Relaxed crystal structures

WTe2 (Pa-3), relaxed in r2SCAN+rVV10:
{"group": "Pa-3", "cell": {"a": 6.718}, "sites": [["W", "4a", 0, 0, 0], ["Te", "8c", 0.3674, 0.3674, 0.3674]]}

WTe2 (Pa-3), no spin, relaxed in r2SCAN+rVV10:
{"group": "Pa-3", "cell": {"a": 6.642}, "sites": [["W", "4a", 0, 0, 0], ["Te", "8c", 0.3623, 0.3623, 0.3623]]}

WTe2 (P-3m1), relaxed in r2SCAN+rVV10:
{"group": "P-3m1", "cell": {"a": 3.528, "c": 7.235}, "sites": [["W", "1a", 0, 0, 0], ["Te", "2d", "1/3", "2/3", 0.2517]]}

WTe2 (Pnnm), relaxed in r2SCAN+rVV10:
{"group": "Pnnm", "cell": {"a": 5.98, "b": 6.782, "c": 3.512}, "sites": [["W", "2a", 0, 0, 0], ["Te", "4g", 0.1974, 0.3539, 0]]}
